Relaxed structures: Fm-3m CaF2(110) on P2/c YTaO4(001)

4 cells of CaF2(110) on 3 of YTaO4(001), with [001] along [010]; the film is strained by +0.1% and −0.2% in the plane and +0.1% along its normal. The learned potential PET-MAD placed the film on the substrate, for up to three pairs of terminations. DFT then relaxed up to 6 Å on each side of the interface, with the rest of the substrate held and the rest of the film rigid, and the same atoms of each slab alone.

The interface (40 Ca, 80 F, 84 O, 21 Ta and 21 Y atoms), relaxed in r2SCAN+rVV10:
246
Lattice="0 5.4317 0 -15.3247 0 0 0 0 50.4" pbc="T T F"
O -15.123 2.719 6.709
O -10.015 2.719 6.709
O -4.907 2.719 6.709
O -12.018 0.319 6.88
O -6.91 0.319 6.88
O -1.802 0.319 6.88
Ta -10.916 1.507 7.757
Ta -5.808 1.507 7.757
Ta -0.699 1.507 7.757
Y -13.495 4.14 7.799
Y -8.387 4.14 7.799
Y -3.278 4.14 7.799
O -14.704 0.375 8.508
O -9.596 0.375 8.508
O -4.487 0.375 8.508
O -12.231 2.471 8.849
O -7.123 2.471 8.849
O -2.015 2.471 8.849
O -14.879 2.992 9.319
O -9.77 2.992 9.319
O -4.662 2.992 9.319
O -12.284 5.033 9.574
O -7.175 5.033 9.574
O -2.067 5.033 9.574
Y -13.68 1.291 10.399
Y -8.571 1.291 10.399
Y -3.463 1.291 10.399
Ta -11.111 3.819 10.411
Ta -6.002 3.819 10.411
Ta -0.894 3.819 10.411
O -15.076 5.043 11.217
O -9.968 5.043 11.217
O -4.86 5.043 11.217
O -12.457 3.033 11.625
O -7.348 3.033 11.625
O -2.24 3.033 11.625
O -15.19 2.419 11.836
O -10.082 2.419 11.836
O -4.973 2.419 11.836
O -12.599 0.444 12.252
O -7.491 0.444 12.252
O -2.383 0.444 12.252
Ta -11.417 1.658 13.045
Ta -6.309 1.658 13.045
Ta -1.201 1.658 13.045
Y -13.971 4.16 13.045
Y -8.863 4.16 13.045
Y -3.755 4.16 13.045
O -10.236 0.444 13.837
O -5.127 0.444 13.837
O -0.019 0.444 13.837
O -12.748 2.378 14.32
O -7.64 2.378 14.32
O -2.532 2.378 14.32
O -10.387 3.053 14.399
O -5.279 3.053 14.399
O -0.17 3.053 14.399
O -12.9 4.988 14.881
O -7.791 4.988 14.881
O -2.683 4.988 14.881
Y -14.272 1.271 15.674
Y -9.164 1.271 15.674
Y -4.056 1.271 15.674
Ta -11.718 3.774 15.674
Ta -6.61 3.774 15.674
Ta -1.502 3.774 15.674
O -10.536 4.988 16.466
O -5.428 4.988 16.466
O -0.32 4.988 16.466
O -13.049 3.053 16.949
O -7.941 3.053 16.949
O -2.833 3.053 16.949
O -10.687 2.378 17.028
O -5.579 2.378 17.028
O -0.471 2.378 17.028
O -13.2 0.444 17.51
O -8.092 0.444 17.51
O -2.984 0.444 17.51
Ta -12.019 1.658 18.303
Ta -6.91 1.658 18.303
Ta -1.802 1.658 18.303
Y -14.573 4.16 18.303
Y -9.465 4.16 18.303
Y -4.356 4.16 18.303
O -10.837 0.444 19.096
O -5.729 0.444 19.096
O -0.621 0.444 19.096
O -13.357 2.385 19.538
O -8.232 2.4 19.531
O -3.133 2.425 19.501
O -10.981 3.047 19.681
O -5.861 3.069 19.735
O -0.754 3.072 19.737
O -13.476 4.992 20.133
O -8.371 5.003 20.123
O -3.252 5.038 20.12
Y -14.822 1.283 20.937
Y -9.776 1.264 20.935
Y -4.643 1.295 20.919
Ta -2.087 3.846 20.945
Ta -12.288 3.794 20.952
Ta -7.206 3.825 20.957
O -11.128 4.981 21.788
O -6.188 5.16 21.852
O -1.072 5.154 21.92
O -3.37 2.924 21.998
O -8.484 2.924 22.073
O -13.61 2.962 22.112
O -11.21 2.386 22.354
O -5.985 2.496 22.444
O -0.904 2.491 22.436
O -13.774 0.301 22.741
O -8.787 0.329 22.789
O -3.657 0.285 22.794
Ta -7.319 1.367 23.345
Ta -2.243 1.419 23.371
Ta -12.522 1.487 23.532
Y -14.971 4.09 23.635
Y -9.905 4.066 23.703
Y -4.784 4.111 23.763
O -11.523 0.196 24.412
O -6.402 0.22 24.481
O -3.166 2.561 24.493
O -1.323 0.468 24.65
O -13.78 2.302 24.636
O -8.003 2.459 24.647
F -11.19 2.764 24.955
F -14.573 4.561 25.696
F -4.258 4.913 25.82
F -9.242 4.826 25.863
Ca -10.788 1.074 26.439
Ca -14.817 1.252 26.37
Ca -7.063 1.294 26.448
Ca -3.201 1.382 26.435
F -5.18 2.454 26.386
F -1.298 2.528 26.605
F -12.821 0.667 27.099
F -8.957 1.849 27.291
F -6.944 5.257 28.098
F -11.135 2.684 28.168
Ca -8.958 3.889 28.227
Ca -5.048 3.941 28.217
F -3.083 5.347 28.21
F -14.608 2.685 28.28
Ca -12.862 4.143 28.268
F -14.996 5.403 28.3
F -3.238 2.616 28.366
F -6.891 2.661 28.375
Ca -1.282 3.877 28.383
F -10.755 5.251 28.354
Ca -10.88 1.301 30.133
F -5.107 5.317 30.117
Ca -3.209 1.237 30.233
Ca -14.682 1.288 30.197
Ca -7.036 1.264 30.185
F -8.982 2.619 30.165
F -5.088 2.608 30.239
F -1.28 2.573 30.217
F -12.795 2.674 30.226
F -8.874 5.316 30.163
F -12.814 5.379 30.17
F -1.329 5.302 30.258
F -14.696 2.627 32.109
F -10.865 2.627 32.109
F -7.034 2.627 32.109
F -3.203 2.627 32.109
Ca -12.781 3.985 32.109
Ca -8.95 3.985 32.109
Ca -5.119 3.985 32.109
Ca -1.287 3.985 32.109
F -14.696 5.343 32.109
F -10.865 5.343 32.109
F -7.034 5.343 32.109
F -3.203 5.343 32.109
Ca -14.696 1.269 34.029
Ca -10.865 1.269 34.029
Ca -7.034 1.269 34.029
Ca -3.203 1.269 34.029
F -12.781 2.627 34.029
F -8.95 2.627 34.029
F -5.119 2.627 34.029
F -1.287 2.627 34.029
F -12.781 5.343 34.029
F -8.95 5.343 34.029
F -5.119 5.343 34.029
F -1.287 5.343 34.029
F -14.696 2.627 35.949
F -10.865 2.627 35.949
F -7.034 2.627 35.949
F -3.203 2.627 35.949
Ca -12.781 3.985 35.949
Ca -8.95 3.985 35.949
Ca -5.119 3.985 35.949
Ca -1.287 3.985 35.949
F -14.696 5.343 35.949
F -10.865 5.343 35.949
F -7.034 5.343 35.949
F -3.203 5.343 35.949
Ca -14.696 1.269 37.869
Ca -10.865 1.269 37.869
Ca -7.034 1.269 37.869
Ca -3.203 1.269 37.869
F -12.781 2.627 37.869
F -8.95 2.627 37.869
F -5.119 2.627 37.869
F -1.287 2.627 37.869
F -12.781 5.343 37.869
F -8.95 5.343 37.869
F -5.119 5.343 37.869
F -1.287 5.343 37.869
F -14.695 2.624 39.8
F -10.864 2.624 39.8
F -7.033 2.624 39.8
F -3.201 2.624 39.8
Ca -12.78 3.985 39.764
Ca -8.949 3.985 39.764
Ca -5.118 3.985 39.764
Ca -1.286 3.985 39.764
F -14.695 5.344 39.799
F -10.864 5.344 39.799
F -7.033 5.344 39.799
F -3.202 5.344 39.799
F -12.779 2.62 41.684
F -8.948 2.62 41.684
F -5.117 2.62 41.684
F -1.285 2.62 41.684
F -12.778 5.35 41.682
F -8.947 5.35 41.682
F -5.116 5.35 41.682
F -1.285 5.35 41.682
Ca -14.695 1.269 41.788
Ca -10.864 1.269 41.788
Ca -7.033 1.269 41.788
Ca -3.201 1.269 41.788
Ca -12.778 3.984 43.459
Ca -8.947 3.984 43.459
Ca -5.116 3.984 43.459
Ca -1.284 3.984 43.459
F -14.694 2.696 43.648
F -10.863 2.696 43.648
F -7.031 2.696 43.648
F -3.2 2.696 43.648
F -14.693 5.273 43.64
F -10.862 5.273 43.64
F -7.031 5.273 43.64
F -3.199 5.273 43.64

The strained slab of Fm-3m CaF2(110) alone (40 Ca and 80 F atoms), relaxed in r2SCAN+rVV10:
120
Lattice="0 5.4317 0 -15.3247 0 0 0 0 30.72" pbc="T T F"
F -12.778 2.574 6.724
F -8.947 2.573 6.724
F -5.115 2.573 6.724
F -1.284 2.572 6.725
F -12.778 5.417 6.723
F -8.947 5.419 6.723
F -5.116 5.418 6.723
F -1.284 5.419 6.723
Ca -14.693 1.28 6.889
Ca -10.863 1.28 6.889
Ca -7.031 1.28 6.889
Ca -3.2 1.28 6.889
Ca -12.778 3.996 8.572
Ca -8.947 3.996 8.572
Ca -5.116 3.996 8.572
Ca -1.285 3.996 8.572
F -14.694 2.644 8.671
F -10.862 2.644 8.671
F -7.031 2.644 8.671
F -3.2 2.644 8.671
F -14.694 5.348 8.671
F -10.862 5.348 8.671
F -7.031 5.348 8.671
F -3.2 5.348 8.671
Ca -14.694 1.28 10.59
Ca -10.863 1.28 10.59
Ca -7.032 1.28 10.59
Ca -3.201 1.28 10.59
F -12.779 2.64 10.557
F -8.947 2.64 10.557
F -5.116 2.64 10.557
F -1.285 2.64 10.557
F -12.779 5.352 10.557
F -8.947 5.352 10.557
F -5.116 5.352 10.557
F -1.285 5.352 10.557
F -14.695 2.638 12.481
F -10.864 2.638 12.481
F -7.032 2.638 12.481
F -3.201 2.638 12.481
Ca -12.779 3.996 12.481
Ca -8.948 3.996 12.481
Ca -5.117 3.996 12.481
Ca -1.286 3.996 12.481
F -14.695 5.354 12.481
F -10.864 5.354 12.481
F -7.032 5.354 12.481
F -3.201 5.354 12.481
Ca -14.695 1.28 14.401
Ca -10.864 1.28 14.401
Ca -7.032 1.28 14.401
Ca -3.201 1.28 14.401
F -12.779 2.638 14.401
F -8.948 2.638 14.401
F -5.117 2.638 14.401
F -1.286 2.638 14.401
F -12.779 5.354 14.401
F -8.948 5.354 14.401
F -5.117 5.354 14.401
F -1.286 5.354 14.401
F -14.695 2.638 16.32
F -10.864 2.638 16.32
F -7.032 2.638 16.32
F -3.201 2.638 16.32
Ca -12.779 3.996 16.32
Ca -8.948 3.996 16.32
Ca -5.117 3.996 16.32
Ca -1.286 3.996 16.32
F -14.695 5.354 16.32
F -10.864 5.354 16.32
F -7.032 5.354 16.32
F -3.201 5.354 16.32
Ca -14.695 1.28 18.24
Ca -10.864 1.28 18.24
Ca -7.032 1.28 18.24
Ca -3.201 1.28 18.24
F -12.779 2.638 18.24
F -8.948 2.638 18.24
F -5.117 2.638 18.24
F -1.286 2.638 18.24
F -12.779 5.354 18.24
F -8.948 5.354 18.24
F -5.117 5.354 18.24
F -1.286 5.354 18.24
Ca -12.778 3.996 20.135
Ca -8.947 3.996 20.135
Ca -5.116 3.996 20.135
Ca -1.285 3.996 20.135
F -14.693 2.635 20.171
F -10.862 2.635 20.171
F -7.031 2.635 20.171
F -3.2 2.635 20.171
F -14.694 5.356 20.17
F -10.862 5.356 20.17
F -7.031 5.356 20.17
F -3.2 5.356 20.17
F -12.777 2.631 22.055
F -8.946 2.631 22.055
F -5.115 2.631 22.055
F -1.284 2.631 22.055
F -12.777 5.361 22.054
F -8.945 5.361 22.054
F -5.114 5.361 22.054
F -1.283 5.361 22.054
Ca -14.693 1.28 22.159
Ca -10.862 1.28 22.159
Ca -7.031 1.28 22.159
Ca -3.2 1.28 22.159
Ca -12.776 3.996 23.831
Ca -8.945 3.996 23.831
Ca -5.114 3.996 23.831
Ca -1.283 3.996 23.831
F -14.692 2.708 24.019
F -10.861 2.708 24.019
F -7.03 2.708 24.019
F -3.199 2.708 24.019
F -14.691 5.284 24.011
F -10.86 5.284 24.011
F -7.029 5.284 24.011
F -3.198 5.284 24.011
